Relaxed crystal structures

KCdSb (P63/mmc), relaxed in PBE:
{"group": "P6_3/mmc", "cell": {"a": 4.875, "c": 10.525}, "sites": [["K", "2a", 0, 0, 0], ["Cd", "2c", "1/3", "2/3", 0.25], ["Sb", "2d", "1/3", "2/3", 0.75]]}

K2PtSb2 (Cmcm), relaxed in PBE:
{"group": "Cmcm", "cell": {"a": 10.533, "b": 7.328, "c": 8.76}, "sites": [["K", "8g", 0.1963, 0.5308, 0.25], ["Pt", "4c", 0, 0.9621, 0.25], ["Sb", "8f", 0, 0.2047, 0.0167]]}

Na2PtSb2 (Cmcm), no spin, relaxed in PBE:
{"group": "Cmcm", "cell": {"a": 9.478, "b": 6.626, "c": 8.566}, "sites": [["Na", "8g", 0.2006, 0.5614, 0.25], ["Pt", "4c", 0, 0.9512, 0.25], ["Sb", "8f", 0, 0.2353, 0.0218]]}

KCdSb (Pnma), relaxed in PBE:
{"group": "Pnma", "cell": {"a": 8.683, "b": 5.069, "c": 8.567}, "sites": [["K", "4c", 0.5005, 0.25, 0.6805], ["Cd", "4c", 0.6582, 0.25, 0.0844], ["Sb", "4c", 0.3081, 0.25, 0.1005]]}
